Relaxed structures: Fm-3m NbN(100) on F-43m CuI(110)

8 cells of NbN(100) on 3 of CuI(110), with [011] along [001]; the film is strained by +1.9% and −3.9% in the plane and +0.6% along its normal. The learned potential PET-MAD placed the film on the substrate, for up to three pairs of terminations. DFT then relaxed up to 6 Å on each side of the interface, with the rest of the substrate held and the rest of the film rigid, and the same atoms of each slab alone.

The interface (27 Cu, 27 I, 48 N and 48 Nb atoms), relaxed in r2SCAN+rVV10:
150
Lattice="0 5.9851 0 -12.6964 0 0 0 0 44.8" pbc="T T F"
I -10.597 1.431 7.001
I -6.365 1.431 7.001
I -2.132 1.431 7.001
Cu -8.482 0.667 8.193
Cu -4.25 0.667 8.193
Cu -0.018 0.667 8.193
Cu -10.559 2.717 9.184
Cu -6.327 2.717 9.184
Cu -2.095 2.717 9.184
I -12.683 4.346 9.316
I -8.451 4.346 9.316
I -4.219 4.346 9.316
Cu -12.69 5.941 11.317
Cu -8.458 5.941 11.317
Cu -4.226 5.941 11.317
I -10.576 1.448 11.439
I -6.344 1.448 11.439
I -2.112 1.448 11.439
Cu -10.58 2.993 13.513
Cu -6.348 2.993 13.513
Cu -2.116 2.993 13.513
I -8.464 4.489 13.513
I -4.232 4.489 13.513
I 0 4.489 13.513
Cu -8.464 0 15.629
Cu -4.232 0 15.629
Cu 0 0 15.629
I -10.58 1.496 15.629
I -6.348 1.496 15.629
I -2.116 1.496 15.629
Cu -10.58 2.993 17.745
Cu -6.348 2.993 17.745
Cu -2.116 2.993 17.745
I -8.464 4.489 17.745
I -4.232 4.489 17.745
I 0 4.489 17.745
I -10.557 1.433 19.775
I -2.155 1.433 19.767
I -6.372 1.49 19.848
Cu -0.012 0.006 19.87
Cu -4.292 5.925 19.932
Cu -8.44 5.899 19.96
Cu -10.592 3.097 21.704
Cu -2.12 3.072 21.717
Cu -6.318 2.954 22.012
I -0.018 4.492 21.979
I -8.469 4.444 22.142
I -4.227 4.453 22.072
I -10.805 1.449 23.718
I -2.033 1.406 23.713
I -6.281 1.179 23.832
Cu -9.257 5.423 24.444
Cu -0.069 5.575 24.384
Cu -3.971 5.732 24.427
N -3.439 5.638 26.331
N -0.212 5.625 26.308
N -9.714 5.657 26.332
N -0.22 2.687 26.546
N -6.556 5.592 26.55
N -3.421 2.637 26.574
N -9.696 2.651 26.625
Nb -11.323 1.197 26.716
Nb -1.784 1.161 26.711
N -6.598 2.683 26.653
Nb -11.277 4.173 26.744
Nb -8.085 1.121 26.783
Nb -5.079 1.164 26.757
Nb -4.968 4.131 26.789
Nb -8.154 4.175 26.789
Nb -1.855 4.163 26.751
Nb -9.785 5.534 28.738
Nb -3.391 5.538 28.724
Nb -0.224 5.772 28.69
Nb -0.24 2.502 28.75
Nb -9.786 2.806 28.84
Nb -3.383 2.811 28.803
N -11.506 4.155 28.829
N -1.658 4.155 28.844
Nb -6.577 5.783 28.798
N -11.215 1.163 28.864
N -8.321 1.18 28.867
N -4.835 1.164 28.868
N -1.951 1.162 28.87
Nb -6.569 2.528 28.866
N -8.043 4.147 28.881
N -5.124 4.167 28.876
N -0.089 5.664 30.927
N -9.613 2.663 31.042
N -3.227 2.658 31.018
N -0.366 2.66 30.987
N -3.507 5.648 30.956
N -9.897 5.659 30.952
N -6.425 5.653 31.024
Nb -8.171 1.006 31.078
Nb -1.799 1.017 31.09
Nb -11.346 1.308 31.072
Nb -4.956 1.308 31.075
N -6.709 2.666 31.061
Nb -11.353 4.032 31.066
Nb -4.958 4.007 31.07
Nb -8.169 4.321 31.087
Nb -1.783 4.298 31.08
N -11.332 1.168 33.228
N -8.158 1.168 33.228
N -4.984 1.168 33.228
N -1.81 1.168 33.228
Nb -9.745 2.664 33.228
Nb -6.571 2.664 33.228
Nb -3.397 2.664 33.228
Nb -0.223 2.664 33.228
N -11.332 4.161 33.228
N -8.158 4.161 33.228
N -4.984 4.161 33.228
N -1.81 4.161 33.228
Nb -9.745 5.657 33.228
Nb -6.571 5.657 33.228
Nb -3.397 5.657 33.228
Nb -0.223 5.657 33.228
N -9.745 2.662 35.399
N -6.57 2.662 35.399
N -3.396 2.662 35.399
N -0.222 2.662 35.399
N -9.745 5.655 35.399
N -6.57 5.655 35.399
N -3.396 5.655 35.399
N -0.222 5.655 35.399
Nb -11.332 1.166 35.599
Nb -8.158 1.166 35.599
Nb -4.984 1.166 35.599
Nb -1.81 1.166 35.599
Nb -11.332 4.159 35.599
Nb -8.158 4.159 35.599
Nb -4.984 4.159 35.599
Nb -1.81 4.159 35.599
Nb -9.742 2.662 37.529
Nb -6.568 2.662 37.529
Nb -3.394 2.662 37.529
Nb -0.22 2.662 37.529
Nb -9.742 5.654 37.529
Nb -6.568 5.654 37.529
Nb -3.394 5.654 37.529
Nb -0.22 5.654 37.529
N -11.327 1.167 37.805
N -8.153 1.167 37.805
N -4.979 1.167 37.805
N -1.805 1.167 37.805
N -11.327 4.159 37.805
N -8.153 4.159 37.805
N -4.979 4.159 37.805
N -1.805 4.159 37.805

The strained slab of Fm-3m NbN(100) alone (48 N and 48 Nb atoms), relaxed in r2SCAN+rVV10:
96
Lattice="0 5.9851 0 -12.6964 0 0 0 0 25.6" pbc="T T F"
N -9.974 2.665 7.135
N -6.821 2.69 7.134
N -3.626 2.665 7.135
N -0.473 2.69 7.134
N -9.995 5.682 7.133
N -6.8 5.658 7.135
N -3.647 5.682 7.133
N -0.452 5.658 7.135
Nb -11.584 1.196 7.455
Nb -8.381 1.171 7.457
Nb -5.236 1.196 7.455
Nb -2.033 1.17 7.457
Nb -11.555 4.163 7.457
Nb -8.41 4.188 7.456
Nb -5.206 4.163 7.457
Nb -2.061 4.188 7.455
N -11.436 1.174 9.529
N -8.552 1.187 9.528
N -5.088 1.174 9.529
N -2.203 1.187 9.527
Nb -6.819 2.541 9.453
Nb -0.471 2.541 9.453
Nb -9.993 2.81 9.46
Nb -3.644 2.81 9.459
N -11.726 4.179 9.528
N -8.262 4.166 9.529
N -5.377 4.179 9.528
N -1.913 4.166 9.529
Nb -9.994 5.534 9.453
Nb -3.646 5.534 9.452
Nb -6.819 5.803 9.46
Nb -0.47 5.803 9.459
Nb -8.402 1.037 11.75
Nb -2.054 1.037 11.75
N -9.845 2.681 11.669
N -6.952 2.677 11.667
N -3.496 2.681 11.668
N -0.604 2.677 11.666
Nb -11.576 4.03 11.75
Nb -5.228 4.03 11.75
N -10.127 5.67 11.666
N -6.67 5.673 11.669
N -3.778 5.67 11.666
N -0.322 5.673 11.668
Nb -11.569 1.329 11.758
Nb -5.22 1.329 11.758
Nb -8.395 4.321 11.758
Nb -2.046 4.321 11.758
N -11.573 1.177 13.899
N -8.399 1.177 13.899
N -5.224 1.177 13.899
N -2.05 1.177 13.899
Nb -9.986 2.673 13.899
Nb -6.811 2.673 13.899
Nb -3.637 2.673 13.899
Nb -0.463 2.673 13.899
N -11.573 4.17 13.899
N -8.399 4.17 13.899
N -5.224 4.17 13.899
N -2.05 4.17 13.899
Nb -9.986 5.666 13.899
Nb -6.811 5.666 13.899
Nb -3.637 5.666 13.899
Nb -0.463 5.666 13.899
N -9.985 2.671 16.069
N -6.811 2.671 16.069
N -3.636 2.671 16.069
N -0.462 2.671 16.069
N -9.985 5.664 16.069
N -6.811 5.664 16.069
N -3.636 5.664 16.069
N -0.462 5.664 16.069
Nb -11.572 1.175 16.27
Nb -8.398 1.175 16.27
Nb -5.224 1.175 16.27
Nb -2.05 1.175 16.27
Nb -11.572 4.167 16.27
Nb -8.398 4.167 16.27
Nb -5.224 4.167 16.27
Nb -2.05 4.167 16.27
Nb -9.982 2.67 18.199
Nb -6.808 2.67 18.199
Nb -3.634 2.67 18.199
Nb -0.46 2.67 18.199
Nb -9.982 5.663 18.199
Nb -6.808 5.663 18.199
Nb -3.634 5.663 18.199
Nb -0.46 5.663 18.199
N -11.567 1.176 18.475
N -8.393 1.176 18.475
N -5.219 1.176 18.475
N -2.045 1.176 18.475
N -11.567 4.168 18.475
N -8.393 4.168 18.475
N -5.219 4.168 18.475
N -2.045 4.168 18.475
